Relaxed point defects in In3AsP2 (Cc)

Each is one defect in a periodic cell, named by the atoms that it adds and removes. Nearby atoms may have rearranged, and its site needn't be the most stable one. Unless it was free, the lattice is the bulk crystal's, which may come from another functional.

One interstitial As atom (As9In24P16, charge -3), loosely relaxed in r2SCAN+rVV10:
49
Lattice="-6.0694 6.312 6.8676 -6.0694 -6.312 6.8676 8.5021 6.312 6.8702" pbc="T T T"
In -1.188 -1.016 3.452
In -1.07 3.115 3.596
P -2.356 1.056 4.379
P 1.329 3.185 4.425
In -5.953 -5.317 6.901
In 4.834 5.282 6.938
In -5.87 -1.035 6.951
In -2.253 1.209 6.97
In 1.311 3.206 7.015
In -2.2 5.071 7.023
P -4.058 3.148 7.287
P -3.463 -0.961 7.75
As 0.38 0.769 7.656
P 0.36 5.527 7.652
P 3.757 3.131 7.792
P 7.236 5.335 7.76
P -6.862 -3.17 7.947
As -1.281 3.145 8.674
In -3.608 3.101 9.84
In -3.63 -1.045 10.307
In 3.751 3.11 10.341
In -0.108 5.091 10.296
In -7.192 1.081 10.376
In -0.02 1.289 10.371
In -3.592 7.417 10.364
In 3.681 7.4 10.48
P -4.737 1.141 11.037
As -4.739 5.148 11.045
P 2.313 9.484 11.073
As -8.447 -1.056 11.245
As -1.152 -1.02 11.168
P 2.444 1.098 11.225
P -8.423 3.181 11.176
As 2.432 5.212 11.214
P -1.177 7.314 11.172
P -1.212 3.187 11.702
In -4.589 1.219 13.582
In 2.082 9.52 13.603
In -8.42 3.221 13.727
In -4.518 4.986 13.651
In -1.297 7.282 13.738
In -0.73 3.226 14.089
P -6.017 3.118 14.511
As -9.541 0.994 14.606
As 1.164 7.306 14.621
As -2.254 1.183 14.746
P -2.256 5.16 14.75
In -6.114 3.089 17.048
In -2.478 5.288 17.274

One interstitial P atom (As8In24P17, charge +3), relaxed in r2SCAN+rVV10:
49
Lattice="-6.0694 6.312 6.8676 -6.0694 -6.312 6.8676 8.5021 6.312 6.8702" pbc="T T T"
In -1.098 3.106 3.408
In -1.4 -1.025 3.589
P -2.436 1.15 4.329
P 1.275 3.202 4.298
In -2.352 -3.053 6.846
In 1.354 3.233 6.834
In -2.191 5.217 6.778
In -5.987 -1.116 6.892
In -2.454 1.052 6.865
In 4.856 5.195 6.872
As 0.021 1.15 7.702
P 3.728 3.107 7.736
P 0.124 5.256 7.735
P -3.601 -1.037 7.76
P -3.676 3.318 7.789
P -4.905 5.202 8.583
In -3.596 -1.048 10.304
In 0.071 1.107 10.327
In 3.683 3.109 10.277
In 0.029 5.268 10.273
In 3.682 7.406 10.326
In 0.064 9.402 10.258
In -7.176 1.126 10.351
In -3.483 3.023 10.421
In -3.499 7.499 10.417
As -8.418 -1.06 11.079
As -1.112 -1.07 11.143
P 2.478 1.04 11.106
As -4.836 5.259 11.105
P 2.468 9.497 11.077
P -4.791 1.019 11.171
P -8.507 3.114 11.186
P -1.101 3.189 11.178
As 2.489 5.247 11.157
P -1.114 7.348 11.169
In 2.378 1.168 13.609
In 2.389 9.356 13.572
In -4.786 1.018 13.708
In -1.14 3.234 13.721
In -1.224 7.331 13.706
In -4.866 5.212 13.907
As -9.676 0.971 14.607
As -2.323 1.082 14.593
P -6.039 3.06 14.571
P 1.245 3.169 14.61
P -2.415 5.262 14.579
As 1.23 7.311 14.62
P 1.413 11.568 14.688
In -2.403 5.271 17.138

One interstitial P atom (As8In24P17, charge +2, atomic moments summing to 0.5 μB), loosely relaxed in r2SCAN+rVV10:
49
Lattice="-6.0694 6.312 6.8676 -6.0694 -6.312 6.8676 8.5021 6.312 6.8702" pbc="T T T"
In -1.406 -0.961 3.592
P -2.434 1.202 4.346
P 1.284 3.188 4.303
In -2.358 -3.089 6.846
In 1.309 3.222 6.841
In -2.283 5.279 6.839
In -5.989 -1.125 6.898
In -2.472 1.036 6.895
In 4.858 5.151 6.89
As 0.018 1.118 7.717
P 3.689 3.089 7.74
P 0.088 5.267 7.719
P -3.6 -1.057 7.753
P -3.648 3.27 7.761
P 7.418 5.252 7.764
P -5.154 4.774 8.753
In -7.159 -3.151 10.28
In -3.605 -1.053 10.3
In 0.096 1.101 10.342
In -7.163 1.184 10.333
In 3.696 3.108 10.287
In 0.043 5.298 10.258
In 3.698 7.414 10.301
In -3.521 7.475 10.33
In -3.438 3.026 10.439
P 2.475 9.518 11.012
As -8.398 -1.006 11.109
P 2.494 1.048 11.142
P -1.13 7.368 11.147
As -1.122 -1.063 11.153
P -4.778 1.034 11.171
P -8.485 3.174 11.169
P -1.058 3.2 11.185
As -4.808 5.283 11.16
As 2.5 5.261 11.155
In 2.397 9.344 13.493
In -4.804 1.033 13.719
In 2.449 1.112 13.674
In -1.112 3.223 13.734
In -1.216 7.346 13.683
In -4.821 5.213 13.905
As -9.646 1.085 14.577
As -2.322 1.062 14.568
P -6.03 3.1 14.554
P 1.269 3.143 14.611
P -2.374 5.269 14.569
As 1.243 7.327 14.596
In -6.022 3.108 17.094
In -2.366 5.311 17.125

In in place of one As atom (As7In25P16, charge +4), relaxed in r2SCAN+rVV10:
48
Lattice="-6.0694 6.312 6.8676 -6.0694 -6.312 6.8676 8.5021 6.312 6.8702" pbc="T T T"
In -1.237 -1.004 3.466
In -1.14 3.04 3.472
P 1.247 3.234 4.305
P -2.409 1.05 4.364
In -2.114 -2.72 6.835
In -5.986 3.179 6.836
In -2.092 4.774 6.835
In -5.994 -1.067 6.897
In -2.404 1.038 6.911
In 1.315 3.211 6.885
In 4.892 5.196 6.936
As 0.078 1.068 7.733
P 3.697 3.122 7.738
P -3.625 -1.012 7.792
P -3.625 3.089 7.786
P 7.311 5.169 7.798
P 0.129 5.304 7.773
In -3.572 -1.025 10.333
In -7.114 1.132 10.303
In 0.036 1.107 10.334
In -3.486 3.081 10.33
In 3.642 3.181 10.264
In -0.005 5.255 10.324
In 3.707 7.423 10.347
In 0.068 9.43 10.328
In -3.614 7.408 10.733
As -8.489 -1 11.144
As -4.826 5.18 11.144
P -1.164 7.364 11.149
As -1.123 -1.06 11.198
P 2.516 1.048 11.216
P -4.761 1.056 11.169
P -8.495 3.119 11.193
P -1.122 3.176 11.207
As 2.46 5.289 11.181
P 2.46 9.458 11.184
In -9.7 1.051 12.88
In 1.925 1.05 13.723
In -4.786 1.052 13.691
In -1.211 7.362 13.726
In -1.174 3.223 13.75
In -4.767 5.217 13.788
As -2.347 1.067 14.616
P -5.944 3.103 14.639
P -2.374 5.28 14.594
As 1.254 7.384 14.588
P 1.236 3.235 14.676
In -2.506 5.197 17.116

In in place of one As atom (As7In25P16, charge +3, atomic moments summing to 0.5 μB), relaxed in r2SCAN+rVV10:
48
Lattice="-6.0694 6.312 6.8676 -6.0694 -6.312 6.8676 8.5021 6.312 6.8702" pbc="T T T"
In -1.21 -1.019 3.454
In -1.129 3.088 3.471
P -2.36 1.058 4.331
P 1.283 3.227 4.263
In -5.983 3.16 6.821
In 1.292 3.214 6.848
In -2.277 -2.865 6.89
In -5.991 -1.059 6.882
In -2.366 1.028 6.874
In -2.262 4.905 6.943
In 4.855 5.173 6.922
As 0.103 1.064 7.738
P 3.67 3.108 7.739
P 0.078 5.282 7.743
P -3.621 -0.975 7.769
P -3.629 3.023 7.773
P 7.283 5.142 7.778
In -3.577 -0.991 10.307
In -7.153 1.137 10.323
In -3.49 3.048 10.314
In 3.733 3.17 10.283
In 0.031 5.249 10.294
In 3.74 7.424 10.348
In 0.109 9.45 10.286
In 0.109 1.106 10.354
In -3.557 7.418 10.635
As -4.78 5.2 11.098
P -1.116 7.372 11.125
As -1.112 -1.054 11.181
As -8.434 -1.014 11.173
P -4.782 1.056 11.189
P -8.44 3.169 11.182
P -1.107 3.172 11.187
As 2.495 5.275 11.161
P 2.495 9.475 11.162
P 2.614 1.051 11.27
In -9.792 1.012 13.316
In 1.784 1.039 13.708
In -4.832 1.056 13.72
In -1.201 3.239 13.732
In -1.219 7.362 13.707
In -4.78 5.212 13.75
As -2.362 1.067 14.606
P -5.997 3.131 14.602
P -2.392 5.287 14.594
As 1.241 7.379 14.591
P 1.215 3.248 14.66
In -2.406 5.212 17.136

In in place of one P atom (As8In25P15, charge +4), relaxed in r2SCAN+rVV10:
48
Lattice="-6.0694 6.312 6.8676 -6.0694 -6.312 6.8676 8.5021 6.312 6.8702" pbc="T T T"
In -1.118 -1.046 3.366
In -1.16 3.158 3.459
P -2.423 0.999 4.281
P 1.223 3.109 4.335
In -3.616 -1.054 5.978
In -2.115 1.476 6.778
In -5.953 3.253 6.823
In 1.303 3.211 6.907
In 4.948 5.185 6.907
In -2.343 5.225 6.974
P 3.7 3.148 7.728
P 0.07 5.263 7.749
P 7.346 5.259 7.713
As 0.167 1.009 7.788
P -3.605 3.173 7.786
In 3.651 3.033 10.254
In -3.513 3.108 10.328
In -0.073 5.267 10.269
In 3.64 7.487 10.308
In 0.068 9.4 10.329
In -7.229 1.041 10.393
In 0.054 1.128 10.398
In -3.515 7.417 10.402
In -3.691 -1.048 10.747
As -1.161 -1.067 11.136
P -8.489 3.225 11.15
As -4.766 5.246 11.146
As -8.496 -1.068 11.228
P 2.461 1.02 11.172
P -4.834 1.118 11.199
P -1.143 3.183 11.208
As 2.486 5.245 11.175
P -1.129 7.365 11.205
P 2.458 9.522 11.175
In 2.439 1.021 13.689
In -8.137 2.765 13.653
In -4.701 5.188 13.73
In -1.24 7.366 13.742
In -4.809 1.031 13.77
In -1.174 3.188 13.753
In 1.961 5.227 13.766
As -2.345 1.026 14.592
P -5.911 3.16 14.647
P -2.337 5.259 14.616
As -9.707 1.033 14.664
P 1.232 3.038 14.662
As 1.241 7.507 14.662
In -2.44 5.267 17.144

In in place of one P atom (As8In25P15, charge +3, atomic moments summing to 0.5 μB), loosely relaxed in r2SCAN+rVV10:
48
Lattice="-6.0694 6.312 6.8676 -6.0694 -6.312 6.8676 8.5021 6.312 6.8702" pbc="T T T"
In -1.159 -1.041 3.387
In -1.126 3.134 3.441
P -2.355 1.045 4.283
P 1.275 3.123 4.281
In -3.731 -1.064 6.401
In -5.959 3.269 6.815
In -2.3 1.347 6.851
In 1.301 3.205 6.858
In -2.295 5.207 6.933
In 4.93 5.192 6.891
As 0.1 1.051 7.746
P 3.687 3.151 7.73
P 0.101 5.26 7.747
P 7.323 5.261 7.718
P -3.612 3.229 7.775
In 3.741 3.04 10.271
In -3.513 3.153 10.313
In 0.006 5.265 10.287
In 3.741 7.489 10.329
In 0.106 9.381 10.295
In -7.207 1.075 10.392
In 0.097 1.143 10.356
In -3.516 7.372 10.382
In -3.625 -1.042 10.657
As -1.103 -1.065 11.114
As -8.441 -1.07 11.19
P 2.496 1.032 11.157
P -4.79 1.109 11.154
P -8.437 3.2 11.162
P -1.125 3.187 11.189
As -4.793 5.246 11.183
As 2.591 5.251 11.215
P -1.113 7.355 11.187
P 2.492 9.51 11.162
In -4.833 1.041 13.728
In 2.447 1.005 13.681
In -8.303 2.882 13.741
In -1.218 3.17 13.733
In 1.813 5.219 13.745
In -1.263 7.377 13.728
In -4.761 5.201 13.777
As -9.7 0.957 14.648
As -2.377 1.02 14.597
P 1.196 3.011 14.636
P -5.971 3.136 14.617
P -2.359 5.261 14.608
As 1.222 7.519 14.648
In -2.406 5.266 17.147

As in place of one In atom (As9In23P16, charge -4), loosely relaxed in r2SCAN+rVV10:
48
Lattice="-6.0694 6.312 6.8676 -6.0694 -6.312 6.8676 8.5021 6.312 6.8702" pbc="T T T"
In -1.27 -1.044 3.444
P -2.488 1.073 4.224
P 1.122 3.119 4.396
In -2.249 1.197 6.748
In 1.394 3.334 6.918
In 5.062 5.194 6.911
In -2.497 5.253 6.952
As -4.902 -1.358 7.615
P -3.667 3.101 7.716
P -0.064 5.265 7.732
As 0.213 1.18 7.758
P 3.747 3.2 7.8
P -2.487 -0.931 7.952
In -4.078 -1.105 10.09
In -7.317 -3.202 10.165
In -7.314 1.106 10.167
In -3.612 3.048 10.286
In 0.022 5.265 10.311
In -0.019 9.447 10.318
In -0.049 1.036 10.386
In 3.531 3.248 10.36
In 3.512 7.273 10.402
In -3.607 7.456 10.377
P -8.545 3.156 11.107
As -8.518 -1.052 11.178
As -1.395 -1.096 11.189
P -4.926 1.048 11.183
P 2.396 1.069 11.202
P -1.239 3.169 11.199
As -4.839 5.236 11.162
P -1.219 7.36 11.219
P 2.401 9.467 11.198
As 2.328 5.242 11.545
In -8.311 3.213 13.648
In -4.787 0.944 13.736
In 2.328 1.212 13.779
In -1.179 3.207 13.811
In -4.815 5.205 13.804
In 2.376 9.33 13.787
In -1.092 7.403 13.853
P 1.238 3.376 14.521
As 1.443 6.949 14.466
As -2.34 0.993 14.636
As -9.717 1.184 14.603
P -5.904 3.033 14.613
P -2.433 5.299 14.62
P 1.384 11.57 14.634
In -2.507 5.265 17.184

As in place of one In atom (As9In23P16, charge -6), loosely relaxed in r2SCAN+rVV10:
48
Lattice="-6.0694 6.312 6.8676 -6.0694 -6.312 6.8676 8.5021 6.312 6.8702" pbc="T T T"
In -1.38 -0.955 3.571
P -2.454 1.239 4.309
P 1.108 3.188 4.344
In -2.638 1.102 6.812
In 1.306 3.199 6.877
In -6.071 3.49 6.898
In -2.31 -3.059 6.994
In -2.312 5.306 6.984
In 4.756 5.285 6.983
In -6.226 -1.681 7.233
As -0.167 1.16 7.655
P 3.726 3.094 7.718
P -3.65 -1.025 7.759
P -3.662 3.254 7.769
P 0.117 5.26 7.785
P 7.126 5.469 7.888
In -7.318 -3.098 9.746
In -3.738 -1.074 10.311
In -7.313 1.142 10.347
In -0.132 1.196 10.262
In 3.619 3.145 10.298
In -3.604 3.171 10.348
In 3.656 7.416 10.296
In 0.05 9.454 10.348
In 0.051 5.219 10.364
In -3.525 7.494 10.598
P 2.311 1.048 10.793
As -8.498 -1.04 11.223
As -1.244 -1.018 11.198
P -4.877 1.09 11.191
As -4.902 5.314 11.232
P 2.457 9.567 11.175
P -8.537 3.203 11.275
P -1.236 3.217 11.29
As 2.496 5.286 11.321
P -1.073 7.359 11.305
As -11.131 0.833 12.953
In -4.822 1.083 13.767
In -4.756 5.367 13.895
In -1.058 7.278 13.88
In -0.322 3.162 13.955
P 1.747 1.232 14.409
As -2.356 1.274 14.537
P -2.306 5.119 14.452
P -5.949 3.222 14.649
As 1.452 7.39 14.603
As -9.403 1.117 14.909
In -2.438 5.306 16.989

As in place of one In atom (As9In23P16, charge -3, atomic moments summing to 0.5 μB), loosely relaxed in r2SCAN+rVV10:
48
Lattice="-6.0694 6.312 6.8676 -6.0694 -6.312 6.8676 8.5021 6.312 6.8702" pbc="T T T"
In -1.27 -1.04 3.444
P -2.486 1.072 4.221
P 1.13 3.108 4.369
In -2.258 1.179 6.735
In -6.083 3.07 6.904
In 1.379 3.267 6.907
In -2.443 5.24 6.918
In 5.03 5.19 6.929
As -5.074 -1.224 7.689
P -3.623 3.114 7.716
P -0.016 5.253 7.734
As 0.172 1.141 7.766
P 3.753 3.153 7.797
P 7.43 5.265 7.764
P -2.639 -0.968 7.934
In -7.312 -3.207 10.163
In -4.054 -1.066 10.176
In -7.31 1.123 10.203
In -3.598 3.077 10.284
In 0.059 5.254 10.309
In -0.025 9.464 10.333
In -0.051 1.029 10.395
In 3.533 3.226 10.359
In 3.508 7.27 10.415
In -3.605 7.443 10.352
P -8.546 3.167 11.112
As -8.503 -1.052 11.16
As -1.397 -1.088 11.204
P 2.394 1.048 11.191
P -4.927 1.099 11.197
P -1.226 3.171 11.185
As -4.843 5.243 11.165
P -1.211 7.347 11.185
P 2.399 9.476 11.194
As 2.355 5.223 11.578
In -8.267 3.181 13.64
In -4.798 0.972 13.744
In 2.346 1.183 13.764
In -1.152 3.181 13.777
In -4.789 5.209 13.801
In -1.14 7.357 13.776
P 1.271 3.375 14.514
As 1.393 7.041 14.487
As -9.688 1.156 14.585
P -5.899 3.062 14.632
P -2.399 5.266 14.623
As -2.353 1.003 14.652
In -2.491 5.26 17.184

As in place of one In atom (As9In23P16, charge -5, atomic moments summing to 0.5 μB), relaxed in r2SCAN+rVV10:
48
Lattice="-6.0694 6.312 6.8676 -6.0694 -6.312 6.8676 8.5021 6.312 6.8702" pbc="T T T"
In -1.365 -0.958 3.536
P 1.064 3.187 4.305
P -2.478 1.187 4.35
In -2.635 1.074 6.863
In 1.28 3.188 6.853
In -6.061 3.501 6.93
In -2.333 -3.06 6.964
In -2.308 5.286 6.973
In 4.799 5.317 6.99
In -6.239 -1.654 7.161
As -0.119 1.1 7.655
P 3.717 3.132 7.693
P -3.689 -1.054 7.776
P -3.633 3.246 7.802
P 0.112 5.244 7.796
P 7.195 5.589 7.846
In -7.393 -3.192 9.77
In -3.744 -1.073 10.335
In -7.289 1.134 10.347
In -0.127 1.175 10.257
In 3.617 3.137 10.271
In 0.054 9.467 10.35
In -3.582 3.172 10.384
In 0.016 5.232 10.365
In 3.63 7.419 10.354
In -3.535 7.502 10.584
P 2.318 1.039 10.786
As -8.463 -1.066 11.199
As -1.253 -1.024 11.204
P -4.865 1.095 11.214
P -8.529 3.202 11.234
As -4.893 5.31 11.225
P 2.455 9.576 11.208
P -1.198 3.199 11.326
As 2.467 5.258 11.304
P -1.089 7.381 11.29
As -11.065 0.889 12.911
In -4.866 1.08 13.78
In -4.71 5.308 13.864
In -1.058 7.331 13.862
In -0.427 3.108 14.016
P 1.781 1.397 14.324
P -2.251 5.151 14.481
As -2.405 1.242 14.593
As 1.447 7.395 14.601
P -5.968 3.228 14.652
As -9.392 1.109 14.897
In -2.421 5.296 17.017

As in place of one P atom (As9In24P15, charge -2), relaxed in r2SCAN+rVV10:
48
Lattice="-6.0694 6.312 6.8676 -6.0694 -6.312 6.8676 8.5021 6.312 6.8702" pbc="T T T"
In -1.214 -1.049 3.446
P -2.45 1.023 4.282
In 1.633 3.523 6.288
In -2.303 1.066 6.835
In -6.023 -5.219 6.91
In -6.007 3.197 6.884
In -2.274 5.127 6.91
In -2.355 -3.099 6.961
In -5.904 -1.145 6.988
In 4.97 5.194 6.975
As 0.212 1.346 7.567
P -3.607 3.097 7.713
P -3.478 -0.956 7.784
P 0.097 5.17 7.777
P 7.386 5.285 7.769
P 3.782 3.135 7.853
As -4.904 -3.237 9.838
In -7.421 -3.228 10.202
In 0.094 1.173 10.209
In -3.631 3.063 10.262
In -0.044 5.265 10.307
In 0.016 9.432 10.348
In -7.229 1.087 10.389
In 3.779 3.098 10.369
In -3.525 7.285 10.352
In 3.635 7.376 10.371
In -3.648 -1.074 10.462
P -1.239 3.162 11.113
As -8.506 -1.081 11.159
As -1.132 -0.99 11.194
P -4.838 1.037 11.235
P 2.456 1.065 11.202
As -4.823 5.194 11.215
As 2.446 5.208 11.223
P 2.435 9.474 11.199
P -8.399 3.173 11.265
P -1.163 7.358 11.267
In -1.247 3.194 13.654
In -4.925 1.016 13.8
In -1.184 7.358 13.843
In -4.858 5.296 13.855
As -9.568 0.947 14.546
P 1.136 3.147 14.489
As -2.416 1.04 14.614
P -2.419 5.252 14.626
As 1.311 7.337 14.643
P -6.015 3.161 14.666
In -2.486 5.269 17.185

As in place of one P atom (As9In24P15, charge -4), loosely relaxed in r2SCAN+rVV10:
48
Lattice="-6.0694 6.312 6.8676 -6.0694 -6.312 6.8676 8.5021 6.312 6.8702" pbc="T T T"
In -1.167 -1.083 3.43
P -2.412 1.03 4.185
In 2.225 1.489 4.328
In 1.71 3.29 6.602
In -2.32 0.999 6.744
In -5.944 3.184 6.831
In -2.326 5.256 6.845
In -5.927 -5.221 6.882
In -2.384 -3.119 6.943
In 5.067 5.211 6.927
In -5.818 -1.204 7.03
P -3.536 3.108 7.604
As 0.15 1.238 7.651
P 0.088 5.137 7.708
P -3.426 -0.962 7.824
P 3.945 3.134 7.886
As -4.878 -3.059 9.515
In -7.353 -3.232 10.08
In -3.679 3.095 10.153
In -0.1 5.292 10.242
In -7.202 1.106 10.348
In -0.01 1.102 10.261
In 3.654 7.343 10.328
In 0.052 9.416 10.341
In 3.74 3.114 10.407
As -8.479 -1.085 11.078
P -1.285 3.171 11.056
As -4.772 5.277 11.148
P 2.483 9.478 11.135
In -3.899 -1.317 11.175
As -1.203 -1.061 11.18
P 2.415 1.048 11.161
P -4.826 1.081 11.218
P -8.412 3.165 11.236
As 2.392 5.226 11.222
P -1.21 7.385 11.198
In -1.291 3.181 13.59
In -1.1 7.334 13.749
In -4.938 1.025 13.773
In -4.859 5.242 13.773
P 1.092 3.115 14.361
As -2.413 1.012 14.57
P -2.41 5.269 14.564
As 1.38 7.318 14.599
P 1.39 11.584 14.608
P -6.016 3.149 14.658
As -9.577 0.999 14.77
In -2.46 5.296 17.124

As in place of one P atom (As9In24P15, charge -3, atomic moments summing to 0.5 μB), loosely relaxed in r2SCAN+rVV10:
48
Lattice="-6.0694 6.312 6.8676 -6.0694 -6.312 6.8676 8.5021 6.312 6.8702" pbc="T T T"
In -1.184 -1.063 3.439
P -2.406 1.047 4.218
In 2.3 1.386 4.186
In 1.632 3.281 6.55
In -2.358 0.996 6.781
In -5.969 3.197 6.844
In -5.944 -5.233 6.872
In -2.403 -3.117 6.938
In -2.322 5.234 6.873
In 5.035 5.21 6.943
In -5.858 -1.155 6.952
As 0.145 1.215 7.628
P -3.561 3.11 7.636
P 0.103 5.157 7.704
P -3.484 -0.985 7.832
P 7.431 5.281 7.751
P 3.869 3.137 7.857
As -4.832 -3.099 9.523
In -7.328 -3.223 10.109
In -3.639 3.077 10.18
In -0.078 5.283 10.239
In 0.036 1.118 10.252
In 3.672 7.382 10.32
In -7.212 1.098 10.366
In 3.748 3.113 10.379
In 0.027 9.428 10.351
In -3.853 -1.297 11.101
As -8.474 -1.091 11.107
P -1.248 3.17 11.06
P 2.463 9.484 11.15
As -1.192 -1.034 11.189
P 2.444 1.045 11.159
P -4.829 1.077 11.228
P -8.413 3.171 11.232
As -4.785 5.235 11.17
As 2.419 5.243 11.178
P -1.19 7.372 11.226
In -1.247 3.193 13.598
In -4.932 1.05 13.781
In -4.847 5.218 13.794
In -1.119 7.346 13.784
P 1.134 3.133 14.388
As -2.405 1.038 14.568
P -2.401 5.26 14.573
As 1.357 7.334 14.616
P -6.043 3.152 14.67
As -9.588 0.991 14.752
In -2.451 5.278 17.13

P in place of one In atom (As8In23P17, charge -6), loosely relaxed in r2SCAN+rVV10:
48
Lattice="-6.0694 6.312 6.8676 -6.0694 -6.312 6.8676 8.5021 6.312 6.8702" pbc="T T T"
In -1.27 -0.977 3.568
P 0.168 3.045 3.749
In 2.275 1.4 3.992
P -2.427 1.066 4.555
In 1.586 3.235 6.306
In -2.248 5.427 6.536
In -5.878 -5.229 6.848
In -5.952 3.242 6.934
In 5.014 5.233 6.919
In -2.43 -3.11 7.014
In -5.862 -0.942 6.982
In -2.431 1.032 7.073
As 0.154 1.241 7.694
P -3.518 3.295 7.703
P 0.145 5.141 7.653
P 3.789 3.169 7.807
P 7.408 5.342 7.813
As -3.52 7.333 8.02
P -3.56 -1.052 8.057
P -7.657 -3.834 9.37
In -3.718 3.118 10.233
In -0.019 5.264 10.199
In 0.078 1.125 10.318
In 3.743 3.135 10.38
In 0.123 9.409 10.368
In 3.755 7.438 10.464
In -3.972 -1.364 10.724
In -7.382 0.84 10.737
As -8.104 -1.834 10.751
As -1.188 -1.051 11.148
P 2.475 1.05 11.148
P -1.276 3.182 11.081
P -4.839 1.046 11.22
As -4.837 5.255 11.219
As 2.445 5.272 11.193
P -1.139 7.346 11.166
P 2.495 9.539 11.226
P -8.45 3.173 11.292
In -1.156 3.287 13.627
In -1.116 7.385 13.74
In -4.828 1.018 13.781
In -4.802 5.264 13.851
P 1.34 3.236 14.212
P -2.353 5.299 14.647
As -2.31 1.12 14.652
P -6.013 3.143 14.665
As 1.307 7.439 14.816
In -2.159 5.301 17.319

P in place of one In atom (As8In23P17, charge -5, atomic moments summing to 0.4 μB), loosely relaxed in r2SCAN+rVV10:
48
Lattice="-6.0694 6.312 6.8676 -6.0694 -6.312 6.8676 8.5021 6.312 6.8702" pbc="T T T"
In -1.242 -0.845 3.558
P 0.161 2.997 3.687
In 2.288 1.445 3.88
P -2.419 1.147 4.604
In 1.505 3.22 6.292
In -5.875 -5.311 6.801
In -5.834 -0.978 6.909
In -5.969 3.232 6.927
In 5.002 5.211 6.924
In -2.316 5.272 6.892
In -2.379 -3.117 6.963
In -2.407 0.947 7.096
As 0.155 1.213 7.719
P 0.139 5.147 7.694
P -3.567 3.162 7.793
P 3.747 3.171 7.802
P 7.401 5.315 7.805
P -3.565 -1.107 8.034
P -7.504 -3.9 9.258
In -0.04 5.273 10.243
In 0.095 1.088 10.332
In -3.708 3.1 10.33
In 3.772 3.145 10.362
In 3.807 7.454 10.445
In 0.077 9.457 10.379
In -7.316 1.017 10.559
In -4.006 -1.439 10.67
P 2.53 1.028 11.104
P -1.24 3.165 11.086
As 2.453 5.296 11.142
As -8.321 -1.335 11.163
As -1.251 -1.026 11.16
P -4.84 1.006 11.232
As -4.797 5.304 11.225
P -1.174 7.374 11.187
P 2.488 9.524 11.217
P -8.402 3.244 11.261
In -1.098 3.229 13.629
In -4.831 1.02 13.796
In -4.788 5.257 13.849
In -1.151 7.397 13.758
P 1.405 3.178 14.137
P -2.315 5.253 14.62
As -2.307 1.103 14.651
P -5.994 3.144 14.676
As 1.31 7.395 14.732
As -9.592 1.046 14.84
In -2.266 5.264 17.216
